Relaxed structures from a DFT study of As on B's site at the intrinsic stacking fault on (111) in BN (F-43m)

They can include metastable forms and reference structures, such as a clean host or a free molecule. Learned potentials proposed many of the starting structures, and made any amorphous part.

A guest at one site (AsB131N132), relaxed in r2SCAN:
264
Lattice="7.6573 -4.4209 0 0 8.8419 0 0 0 22.9619" pbc="T T T"
N 3.83 -2.211 1.54
N 6.383 -2.211 1.541
N 0.002 0 1.54
N 2.554 0 1.54
N 5.106 0 1.54
N 1.278 2.21 1.54
N 3.83 2.21 1.541
N 6.383 2.21 1.54
N 0.002 4.42 1.54
N 2.554 4.42 1.54
N 5.107 4.421 1.54
N 1.278 6.631 1.541
B 5.106 -2.948 2.061
B 1.278 -0.737 2.061
B 3.83 -0.737 2.06
B 6.382 -0.737 2.061
B 0.002 1.473 2.061
B 2.554 1.473 2.061
B 5.107 1.473 2.061
B 1.278 3.683 2.06
B 3.831 3.684 2.061
B 6.383 3.684 2.06
B 0.002 5.894 2.061
B 2.554 5.894 2.061
N 5.106 -2.947 3.621
N 1.278 -0.737 3.622
N 3.829 -0.737 3.62
N 6.382 -0.737 3.621
N 0.002 1.473 3.622
N 2.554 1.473 3.622
N 5.107 1.474 3.621
N 1.278 3.682 3.62
N 3.831 3.684 3.621
N 6.384 3.684 3.62
N 0.002 5.893 3.621
N 2.554 5.893 3.621
B 6.383 -3.684 4.141
B 2.553 -1.475 4.141
B 5.103 -1.472 4.14
B 1.278 0.736 4.146
B 3.83 0.737 4.141
B 6.383 0.736 4.142
B 0.001 2.946 4.141
B 2.555 2.946 4.141
B 5.11 2.949 4.14
B 1.278 5.154 4.14
B 3.83 5.157 4.142
B 0.002 7.367 4.141
N 6.381 -3.682 5.702
N 5.1 -1.47 5.699
N 7.656 -1.474 5.702
N 1.278 0.736 5.711
N 3.832 0.739 5.702
N 6.383 0.736 5.705
N 2.557 2.947 5.702
N 5.113 2.951 5.699
N 1.278 5.15 5.699
N 3.83 5.157 5.705
N 0.003 7.365 5.702
N 2.553 7.365 5.702
B 6.372 -2.205 6.217
B 2.56 -0.004 6.224
B 5.104 0.003 6.223
B 1.278 2.217 6.224
B 3.841 2.216 6.217
B 6.387 2.211 6.223
B 0 4.416 6.223
B 2.555 4.416 6.223
B 5.109 4.423 6.223
B 7.653 4.417 6.224
B 1.278 6.618 6.217
B 3.826 6.632 6.223
N 6.358 -2.197 7.768
N 2.571 -0.011 7.788
N 5.104 0.006 7.789
N 7.654 -0.006 7.789
N 1.278 2.23 7.788
N 3.855 2.224 7.768
N 6.39 2.209 7.789
N 2.559 4.415 7.789
N 5.109 4.427 7.789
N 7.642 4.41 7.788
N 1.278 6.603 7.768
N 3.823 6.63 7.789
B 7.632 -2.932 8.298
B 3.831 -0.738 8.31
B 6.369 -0.727 8.307
B 2.581 1.489 8.298
B 5.122 1.48 8.307
B 1.278 3.684 8.31
B 3.844 3.694 8.307
B 6.382 3.683 8.31
B -0.001 5.877 8.307
B 2.556 5.877 8.307
B 5.091 5.901 8.307
B 1.278 8.074 8.298
N 7.372 -2.782 9.897
N 3.814 -0.728 9.885
N 6.34 -0.695 9.882
N 7.644 1.415 9.882
N 5.164 1.489 9.882
N 2.841 1.639 9.897
N 1.278 3.665 9.885
N 3.873 3.726 9.882
N 6.399 3.693 9.885
N 2.569 5.836 9.882
N 5.049 5.91 9.882
N 1.278 7.772 9.897
As 1.278 0.736 10.049
B 5.083 -1.461 10.408
B 7.585 -1.409 10.43
B 6.383 0.736 10.403
B 3.923 0.768 10.43
B 7.64 2.85 10.43
B 2.628 3.012 10.43
B 5.129 2.96 10.408
B 1.278 5.131 10.408
B 3.83 5.157 10.403
B 6.289 5.189 10.43
B 2.573 7.271 10.43
N 5.104 -1.473 11.991
N 7.65 -1.46 11.998
N 1.278 0.736 12.012
N 3.847 0.737 11.998
N 6.383 0.736 11.995
N 5.109 2.948 11.991
N 7.651 2.932 11.998
N 2.563 2.961 11.998
N 1.278 5.154 11.991
N 3.83 5.157 11.995
N 6.366 5.158 11.998
N 2.562 7.353 11.998
B 7.646 -2.941 12.516
B 3.835 -0.74 12.523
B 6.376 -0.731 12.527
B 2.567 1.48 12.516
B 5.115 1.476 12.527
B 1.278 3.689 12.523
B 3.837 3.69 12.527
B 6.378 3.681 12.523
B 0 5.885 12.527
B 2.556 5.885 12.527
B 5.098 5.897 12.527
B 1.278 8.09 12.516
N 5.104 -2.946 14.098
N 7.656 -2.946 14.091
N 3.83 -0.737 14.096
N 6.379 -0.736 14.098
N 2.557 1.475 14.091
N 5.109 1.475 14.098
N 1.278 3.683 14.096
N 3.833 3.685 14.098
N 6.383 3.684 14.096
N 0.002 5.891 14.098
N 2.554 5.891 14.098
N 1.278 8.101 14.091
B 6.381 -3.684 14.618
B 5.105 -1.473 14.622
B 1.278 0.736 14.613
B 3.832 0.737 14.618
B 6.383 0.736 14.622
B 0 2.948 14.618
B 2.555 2.948 14.618
B 5.108 2.948 14.622
B 1.278 5.156 14.622
B 3.83 5.157 14.622
B 0.001 7.366 14.618
B 2.554 7.366 14.618
N 6.383 -3.684 16.178
N 2.554 -1.474 16.178
N 5.106 -1.474 16.18
N 1.278 0.736 16.174
N 3.83 0.737 16.178
N 6.383 0.736 16.181
N 0.001 2.947 16.178
N 2.554 2.947 16.178
N 5.107 2.947 16.18
N 1.278 5.156 16.18
N 3.83 5.157 16.181
N 0.002 7.368 16.178
B 3.83 -2.211 16.7
B 6.382 -2.211 16.699
B 0.002 0 16.697
B 2.554 0 16.697
B 5.106 0 16.7
B 1.278 2.21 16.697
B 3.83 2.21 16.699
B 6.383 2.21 16.7
B 0.002 4.42 16.7
B 2.554 4.42 16.7
B 5.107 4.421 16.7
B 1.278 6.631 16.699
N 3.83 -2.211 18.26
N 6.383 -2.211 18.26
N 0.002 0 18.259
N 2.554 0 18.259
N 5.106 0 18.26
N 1.278 2.21 18.259
N 3.83 2.21 18.26
N 6.383 2.21 18.26
N 0.002 4.42 18.26
N 2.554 4.42 18.26
N 5.107 4.421 18.26
N 1.278 6.631 18.26
B 5.106 -2.948 18.78
B 1.278 -0.737 18.779
B 3.83 -0.737 18.78
B 6.383 -0.737 18.78
B 0.002 1.473 18.779
B 2.554 1.473 18.779
B 5.106 1.473 18.78
B 1.278 3.683 18.78
B 3.83 3.683 18.78
B 6.383 3.684 18.78
B 0.002 5.894 18.78
B 2.554 5.894 18.78
N 5.106 -2.948 20.341
N 1.278 -0.737 20.34
N 3.83 -0.737 20.341
N 6.383 -0.737 20.341
N 0.002 1.473 20.34
N 2.554 1.473 20.34
N 5.106 1.473 20.341
N 1.278 3.683 20.341
N 3.83 3.684 20.341
N 6.383 3.684 20.341
N 0.002 5.894 20.341
N 2.554 5.894 20.341
B 6.383 -3.685 20.861
B 2.554 -1.474 20.861
B 5.106 -1.474 20.861
B 1.278 0.736 20.86
B 3.83 0.736 20.861
B 6.383 0.736 20.861
B 0.002 2.947 20.861
B 2.554 2.947 20.861
B 5.107 2.947 20.861
B 1.278 5.157 20.861
B 3.83 5.157 20.861
B 0.002 7.368 20.861
N 6.383 -3.685 22.421
N 2.554 -1.474 22.421
N 5.106 -1.474 22.421
N 1.278 0.736 22.421
N 3.83 0.736 22.421
N 6.383 0.736 22.421
N 0.002 2.947 22.421
N 2.554 2.947 22.421
N 5.107 2.947 22.421
N 1.278 5.157 22.421
N 3.83 5.157 22.421
N 0.002 7.368 22.421
B 3.83 -2.211 22.942
B 6.383 -2.211 22.942
B 0.002 0 22.942
B 2.554 0 22.942
B 5.106 0 22.942
B 1.278 2.21 22.942
B 3.83 2.21 22.942
B 6.383 2.21 22.942
B 0.002 4.42 22.942
B 2.554 4.42 22.942
B 5.107 4.42 22.942
B 1.278 6.631 22.942

A guest at one site (AsB131N132), relaxed in r2SCAN:
264
Lattice="7.6573 -4.4209 0 0 8.8419 0 0 0 22.9619" pbc="T T T"
N 3.834 -2.209 1.552
N 6.387 -2.209 1.553
N 0.005 0.002 1.552
N 2.558 0.002 1.552
N 5.111 0.002 1.552
N 1.281 2.213 1.552
N 3.834 2.212 1.552
N 6.386 2.212 1.552
N 0.005 4.424 1.552
N 2.558 4.424 1.552
N 5.11 4.423 1.552
N 1.281 6.634 1.553
B 5.109 -2.946 2.07
B 1.28 -0.735 2.071
B 3.833 -0.736 2.07
B 6.386 -0.735 2.071
B 0.004 1.475 2.071
B 2.557 1.475 2.07
B 5.109 1.475 2.07
B 1.281 3.686 2.07
B 3.833 3.686 2.07
B 6.385 3.685 2.07
B 0.004 5.896 2.07
B 2.557 5.897 2.071
N 5.107 -2.947 3.629
N 1.278 -0.737 3.629
N 3.83 -0.737 3.629
N 6.383 -0.737 3.629
N 0.002 1.473 3.629
N 2.554 1.474 3.629
N 5.106 1.474 3.629
N 1.278 3.684 3.629
N 3.83 3.684 3.629
N 6.383 3.684 3.629
N 0.002 5.895 3.629
N 2.554 5.895 3.629
B 6.382 -3.685 4.147
B 2.553 -1.474 4.147
B 5.106 -1.474 4.147
B 1.277 0.736 4.148
B 3.829 0.736 4.147
B 6.382 0.736 4.147
B 0.001 2.947 4.147
B 2.553 2.947 4.147
B 5.105 2.947 4.147
B 1.277 5.157 4.147
B 3.83 5.157 4.147
B 0.001 7.368 4.147
N 5.103 -1.475 5.705
N 7.656 -1.476 5.706
N 1.274 0.735 5.707
N 3.827 0.735 5.706
N 6.379 0.735 5.705
N 2.551 2.945 5.706
N 5.103 2.945 5.706
N 7.655 2.945 5.706
N 1.275 5.156 5.705
N 3.827 5.156 5.705
N 6.379 5.156 5.706
N 2.55 7.367 5.706
B 6.378 -2.213 6.224
B 2.55 -0.002 6.225
B 5.102 -0.002 6.223
B 7.655 -0.003 6.223
B 1.274 2.208 6.225
B 3.826 2.208 6.225
B 6.378 2.208 6.224
B 2.551 4.418 6.223
B 5.102 4.418 6.224
B 7.655 4.418 6.225
B 1.274 6.629 6.224
B 3.826 6.629 6.223
N 6.375 -2.214 7.783
N 2.547 -0.003 7.784
N 5.1 -0.002 7.78
N 7.653 -0.004 7.781
N 1.272 2.206 7.784
N 3.823 2.206 7.785
N 6.375 2.205 7.783
N 2.549 4.416 7.78
N 5.098 4.417 7.783
N 7.652 4.417 7.784
N 1.271 6.627 7.783
N 3.823 6.628 7.781
B 7.651 -2.952 8.303
B 3.825 -0.739 8.299
B 6.373 -0.74 8.298
B 2.545 1.469 8.304
B 5.098 1.469 8.302
B 7.651 1.467 8.3
B 1.273 3.681 8.299
B 3.822 3.679 8.302
B 6.373 3.679 8.3
B 2.547 5.888 8.298
B 5.097 5.891 8.3
B 1.27 8.101 8.303
N 7.648 -2.951 9.861
N 3.826 -0.741 9.855
N 6.369 -0.738 9.854
N 2.542 1.467 9.868
N 5.094 1.468 9.863
N 7.648 1.464 9.857
N 1.272 3.682 9.855
N 3.819 3.676 9.863
N 6.369 3.676 9.855
N 2.546 5.884 9.854
N 5.093 5.889 9.857
N 1.269 8.097 9.861
B 5.098 -1.479 10.383
B 7.648 -1.463 10.37
B 1.264 0.729 10.392
B 3.819 0.73 10.388
B 6.368 0.733 10.384
B 2.543 2.941 10.388
B 5.093 2.94 10.387
B 7.642 2.935 10.375
B 3.82 5.147 10.384
B 6.363 5.15 10.375
B 1.269 5.153 10.383
B 2.558 7.353 10.37
N 7.642 -1.443 11.921
N 7.636 2.923 11.935
N 6.35 5.15 11.935
N 2.572 7.338 11.921
N 5.095 -1.479 11.963
N 1.253 0.723 11.979
N 3.815 0.729 11.967
N 6.36 0.735 11.959
N 2.539 2.938 11.967
N 5.092 2.939 11.963
N 3.818 5.139 11.959
N 1.268 5.151 11.963
B 7.585 -2.895 12.431
B 1.286 8.015 12.431
B 3.822 -0.747 12.485
B 6.359 -0.723 12.487
B 2.535 1.463 12.486
B 5.09 1.472 12.497
B 7.638 1.456 12.49
B 1.265 3.682 12.485
B 3.821 3.671 12.497
B 6.373 3.678 12.48
B 2.554 5.867 12.487
B 5.081 5.886 12.49
N 7.411 -2.726 13.906
N 1.345 7.78 13.906
N 3.82 -0.75 14.071
N 6.332 -0.685 14.077
N 7.625 1.431 14.074
N 2.572 1.484 14.073
N 5.089 1.479 14.082
N 1.261 3.681 14.071
N 3.826 3.666 14.082
N 6.381 3.683 14.053
N 2.574 5.825 14.077
N 5.053 5.887 14.074
B 5.088 -1.47 14.603
B 7.599 -1.399 14.573
B 3.831 0.724 14.618
B 6.353 0.745 14.608
B 5.103 2.945 14.602
B 7.655 2.892 14.582
B 2.543 2.954 14.618
B 1.271 5.14 14.603
B 3.822 5.128 14.608
B 6.333 5.182 14.582
B 2.589 7.279 14.574
As 1.018 0.587 14.716
N 6.388 -3.664 16.178
N 2.558 -1.469 16.172
N 5.109 -1.468 16.173
N 3.852 0.74 16.189
N 6.388 0.742 16.179
N 0.008 2.948 16.172
N 2.568 2.964 16.189
N 5.121 2.956 16.173
N 1.284 5.157 16.173
N 3.837 5.16 16.179
N 0.022 7.363 16.178
N 1.393 0.803 16.511
B 3.839 -2.207 16.699
B 6.388 -2.202 16.701
B 0.015 0.008 16.745
B 5.123 0.004 16.705
B 3.847 2.22 16.705
B 6.396 2.214 16.702
B 0.009 4.426 16.699
B 2.566 4.433 16.705
B 5.116 4.43 16.702
B 1.288 6.632 16.701
B 2.616 0.009 16.794
B 1.317 2.26 16.794
N 3.845 -2.207 18.269
N 6.394 -2.203 18.269
N 0.001 -0.001 18.304
N 2.6 -0.015 18.332
N 5.122 0.003 18.273
N 3.842 2.217 18.271
N 6.392 2.218 18.268
N 1.288 2.257 18.331
N 0.012 4.432 18.269
N 2.565 4.433 18.273
N 5.117 4.425 18.268
N 1.29 6.637 18.269
B 5.119 -2.943 18.788
B 1.293 -0.738 18.811
B 3.857 -0.742 18.819
B 6.396 -0.73 18.791
B 0.008 1.488 18.811
B 2.572 1.484 18.819
B 5.119 1.478 18.79
B 1.287 3.71 18.819
B 3.84 3.693 18.79
B 6.389 3.688 18.803
B 0.011 5.903 18.788
B 2.567 5.903 18.791
N 5.117 -2.943 20.354
N 1.288 -0.734 20.365
N 3.851 -0.738 20.371
N 6.395 -0.732 20.355
N 0.009 1.481 20.365
N 2.568 1.481 20.369
N 5.116 1.478 20.354
N 1.287 3.703 20.371
N 3.839 3.69 20.354
N 6.387 3.687 20.361
N 0.01 5.902 20.354
N 2.565 5.902 20.355
B 6.39 -3.68 20.878
B 2.567 -1.47 20.881
B 5.121 -1.472 20.881
B 1.287 0.742 20.881
B 3.844 0.74 20.882
B 6.392 0.742 20.873
B 0.011 2.956 20.881
B 2.564 2.957 20.882
B 5.114 2.951 20.876
B 1.287 5.169 20.881
B 3.84 5.163 20.873
B 0.008 7.372 20.878
N 6.389 -3.681 22.437
N 2.562 -1.47 22.439
N 5.117 -1.472 22.439
N 1.285 0.741 22.438
N 3.839 0.74 22.439
N 6.39 0.741 22.434
N 0.008 2.952 22.439
N 2.561 2.953 22.439
N 5.112 2.95 22.436
N 1.285 5.166 22.439
N 3.837 5.162 22.434
N 0.007 7.372 22.437
B 3.838 -2.208 22.955
B 6.39 -2.208 22.957
B 0.007 0.003 22.955
B 2.561 0.003 22.956
B 5.114 0.003 22.955
B 1.284 2.215 22.956
B 3.837 2.214 22.956
B 6.388 2.214 22.954
B 0.008 4.426 22.955
B 2.56 4.426 22.955
B 5.112 4.424 22.954
B 1.284 6.636 22.957

A guest at one site (AsB131N132), relaxed in r2SCAN:
264
Lattice="7.6573 -4.4209 0 0 8.8419 0 0 0 22.9619" pbc="T T T"
N 6.377 -2.214 1.551
N 2.548 -0.004 1.551
N 5.1 -0.003 1.55
N 7.652 -0.003 1.55
N 1.271 2.207 1.551
N 3.823 2.207 1.552
N 6.376 2.207 1.551
N 2.548 4.418 1.55
N 5.099 4.417 1.551
N 7.652 4.418 1.551
N 1.272 6.628 1.551
N 3.824 6.628 1.55
B 7.654 -2.95 2.07
B 3.825 -0.74 2.07
B 6.378 -0.739 2.07
B 2.548 1.471 2.07
B 5.101 1.471 2.07
B 7.654 1.471 2.07
B 1.272 3.682 2.07
B 3.824 3.681 2.07
B 6.377 3.681 2.07
B 2.549 5.892 2.07
B 5.101 5.892 2.07
B 1.273 8.102 2.07
N 5.105 -2.948 3.628
N 1.276 -0.737 3.628
N 3.829 -0.738 3.628
N 6.381 -0.738 3.628
N 0 1.473 3.628
N 2.552 1.473 3.629
N 5.104 1.473 3.628
N 1.276 3.684 3.628
N 3.828 3.683 3.628
N 6.381 3.683 3.628
N 0 5.894 3.628
N 2.553 5.894 3.628
B 6.383 -3.684 4.147
B 2.554 -1.474 4.147
B 5.106 -1.474 4.147
B 1.277 0.737 4.148
B 3.829 0.736 4.147
B 6.382 0.737 4.147
B 0.001 2.947 4.147
B 2.553 2.947 4.147
B 5.106 2.947 4.147
B 1.277 5.158 4.147
B 3.83 5.157 4.147
B 0.001 7.368 4.147
N 6.387 -3.682 5.705
N 2.557 -1.472 5.705
N 5.11 -1.472 5.705
N 1.281 0.738 5.706
N 3.833 0.738 5.706
N 6.386 0.739 5.704
N 0.005 2.949 5.705
N 2.557 2.949 5.706
N 5.11 2.949 5.705
N 1.281 5.16 5.705
N 3.834 5.159 5.704
N 0.005 7.37 5.705
B 3.835 -2.209 6.223
B 6.388 -2.208 6.225
B 0.006 0.003 6.225
B 2.558 0.002 6.226
B 5.111 0.002 6.224
B 1.282 2.212 6.226
B 3.834 2.212 6.225
B 6.387 2.213 6.223
B 0.005 4.424 6.223
B 2.558 4.423 6.224
B 5.111 4.423 6.223
B 1.282 6.634 6.225
N 3.838 -2.209 7.78
N 6.391 -2.207 7.785
N 0.01 0.004 7.786
N 2.561 0.003 7.784
N 5.115 0.003 7.781
N 1.285 2.214 7.784
N 3.838 2.215 7.783
N 6.392 2.216 7.78
N 0.008 4.426 7.78
N 2.562 4.425 7.781
N 5.116 4.426 7.78
N 1.286 6.636 7.784
B 5.116 -2.943 8.301
B 1.287 -0.731 8.306
B 3.84 -0.736 8.298
B 6.391 -0.732 8.301
B 0.012 1.477 8.306
B 2.562 1.478 8.306
B 5.118 1.48 8.299
B 1.283 3.691 8.298
B 3.842 3.691 8.298
B 6.392 3.689 8.301
B 0.011 5.899 8.3
B 2.563 5.898 8.301
N 5.119 -2.94 9.86
N 1.289 -0.731 9.868
N 3.845 -0.738 9.851
N 6.394 -0.731 9.861
N 0.014 1.479 9.869
N 2.568 1.481 9.863
N 5.126 1.481 9.852
N 1.285 3.696 9.851
N 3.847 3.697 9.852
N 6.393 3.69 9.86
N 0.014 5.9 9.859
N 2.566 5.9 9.86
B 6.391 -3.68 10.385
B 2.568 -1.47 10.382
B 5.12 -1.469 10.385
B 1.293 0.744 10.405
B 3.859 0.735 10.368
B 6.4 0.742 10.383
B 0.013 2.955 10.383
B 2.567 2.973 10.367
B 5.119 2.954 10.384
B 1.29 5.166 10.384
B 3.845 5.169 10.383
B 0.008 7.371 10.383
N 3.891 0.728 11.908
N 2.576 3.006 11.906
N 6.384 -3.68 11.959
N 2.569 -1.472 11.954
N 5.122 -1.467 11.964
N 1.29 0.74 11.998
N 6.411 0.739 11.957
N 0.013 2.956 11.957
N 5.124 2.957 11.963
N 1.292 5.167 11.964
N 3.85 5.18 11.957
N 0.003 7.363 11.954
B 2.714 1.569 12.44
B 5.112 -2.932 12.493
B 7.647 -2.935 12.466
B 3.843 -0.724 12.478
B 6.394 -0.727 12.491
B 5.147 1.479 12.488
B 1.296 3.689 12.478
B 3.857 3.717 12.488
B 6.393 3.689 12.49
B 0.016 5.887 12.492
B 2.571 5.897 12.491
B 1.28 8.077 12.461
N 3.021 1.753 13.81
N 7.51 -2.891 14.037
N 1.239 7.911 14.023
N 5.092 -2.917 14.083
N 3.827 -0.713 14.058
N 6.383 -0.722 14.079
N 5.217 1.478 14.078
N 1.299 3.672 14.06
N 6.396 3.691 14.079
N 3.893 3.781 14.079
N 0.014 5.857 14.082
N 2.573 5.882 14.079
B 3.92 0.797 14.545
B 2.652 3.003 14.543
B 5.102 -1.455 14.601
B 7.643 -1.445 14.601
B 6.416 0.73 14.609
B 7.631 2.889 14.608
B 5.134 2.964 14.6
B 1.292 5.143 14.601
B 3.848 5.191 14.61
B 6.333 5.162 14.612
B 2.569 7.331 14.597
As 1.408 0.776 14.669
N 5.09 -1.471 16.172
N 7.647 -1.483 16.179
N 3.806 0.746 16.161
N 6.376 0.726 16.182
N 2.547 2.923 16.159
N 5.098 2.944 16.174
N 7.636 2.926 16.191
N 1.271 5.144 16.172
N 3.817 5.159 16.182
N 6.352 5.151 16.191
N 2.537 7.366 16.178
N 1.172 0.687 16.483
B 6.361 -2.215 16.703
B 5.088 -0.002 16.693
B 7.647 -0.006 16.704
B 3.816 2.203 16.691
B 6.363 2.194 16.707
B 2.542 4.408 16.693
B 5.082 4.414 16.707
B 1.261 6.617 16.703
B 3.817 6.627 16.704
B 2.542 -0.019 16.766
B 1.25 2.215 16.768
B 7.584 4.382 16.799
N 6.365 -2.218 18.269
N 2.552 -0.019 18.306
N 5.089 -0.008 18.265
N 7.645 -0.007 18.269
N 1.26 2.221 18.308
N 3.812 2.202 18.266
N 6.359 2.197 18.275
N 2.537 4.412 18.265
N 5.082 4.41 18.275
N 7.599 4.387 18.336
N 1.261 6.622 18.269
N 3.816 6.625 18.269
B 7.631 -2.957 18.814
B 3.822 -0.749 18.805
B 6.366 -0.743 18.787
B 2.543 1.469 18.806
B 5.087 1.463 18.789
B 7.64 1.465 18.791
B 1.262 3.686 18.806
B 3.81 3.675 18.789
B 6.345 3.663 18.824
B 2.539 5.886 18.787
B 5.088 5.884 18.79
B 1.254 8.087 18.814
N 7.64 -2.953 20.365
N 3.821 -0.748 20.361
N 6.368 -0.744 20.351
N 2.541 1.467 20.361
N 5.089 1.464 20.354
N 7.643 1.467 20.353
N 1.263 3.684 20.362
N 3.812 3.676 20.354
N 6.355 3.669 20.373
N 2.54 5.887 20.351
N 5.092 5.886 20.353
N 1.262 8.094 20.364
B 5.095 -1.482 20.876
B 7.644 -1.477 20.878
B 1.263 0.73 20.879
B 3.818 0.728 20.878
B 6.368 0.73 20.872
B 2.54 2.943 20.878
B 5.086 2.936 20.882
B 7.641 2.937 20.881
B 3.816 5.15 20.872
B 6.364 5.148 20.881
B 1.264 5.154 20.876
B 2.542 7.359 20.878
N 5.097 -1.48 22.435
N 7.648 -1.478 22.436
N 1.267 0.731 22.436
N 3.82 0.731 22.436
N 6.371 0.731 22.433
N 2.543 2.942 22.436
N 5.091 2.939 22.439
N 7.647 2.941 22.438
N 1.267 5.154 22.435
N 3.819 5.152 22.433
N 6.37 5.152 22.438
N 2.544 7.362 22.435
B 6.373 -2.215 22.955
B 2.545 -0.006 22.955
B 5.097 -0.005 22.954
B 7.649 -0.004 22.954
B 1.268 2.206 22.955
B 3.819 2.205 22.957
B 6.371 2.204 22.955
B 2.544 4.417 22.954
B 5.095 4.415 22.955
B 7.648 4.416 22.955
B 1.268 6.626 22.955
B 3.821 6.626 22.954
